Relaxed surfaces of ZrUC2 (R-3m)

Miller indices refer to the conventional cell with roughly a = 3.4 Å, c = 16.9 Å. A slab's termination, or an adsorbate's site, needn't be the most stable one. Unless it was free, the lattice is the bulk crystal's, which may come from another functional.

A (10-14) slab (8 C, 4 U and 4 Zr atoms), relaxed in RPBE:
16
Lattice="3.4113 0 0 0 6.9201 0 0 0 22.7202" pbc="T T F"
U 0 3.218 7.665
C 1.706 1.561 7.756
C 1.706 4.915 7.804
Zr 0 6.751 7.903
C 0 3.231 10.098
C 0 6.739 10.117
Zr 1.706 1.515 10.172
U 1.706 4.946 10.177
Zr 0 3.152 12.549
U 0 6.642 12.543
C 1.706 1.437 12.622
C 1.706 4.849 12.603
Zr 1.706 4.837 14.817
C 0 6.673 14.916
C 0 3.106 14.964
U 1.706 1.449 15.055

A (10-14) slab with N added as an adsorbate (16 C, 1 N, 8 U and 8 Zr atoms), relaxed in RPBE with the first 16 atoms held:
33
Lattice="6.8225 0 0 0 6.9201 0 0 0 22.7202" pbc="T T F"
U 0 3.218 6.415
U 3.411 3.218 6.415
C 1.706 1.561 6.506
C 5.117 1.561 6.506
C 1.706 4.915 6.554
C 5.117 4.915 6.554
Zr 0 6.751 6.653
Zr 3.411 6.751 6.653
C 0 3.231 8.848
C 3.411 3.231 8.848
Zr 1.706 1.515 8.922
Zr 5.117 1.515 8.922
U 1.706 4.946 8.927
U 5.117 4.946 8.927
C 0 6.739 8.867
C 3.411 6.739 8.867
Zr 0 3.149 11.292
Zr 3.411 3.149 11.288
U 3.411 6.646 11.287
U 0 6.655 11.327
C 1.711 1.438 11.367
C 5.112 1.438 11.367
C 1.709 4.843 11.357
C 5.114 4.843 11.358
Zr 1.74 4.816 13.563
Zr 5.083 4.816 13.563
C 0 6.579 13.629
C 3.412 6.679 13.645
C 0 3.122 13.704
C 3.411 3.14 13.7
U 1.694 1.46 13.824
U 5.128 1.46 13.824
N 0.001 0.273 14.86
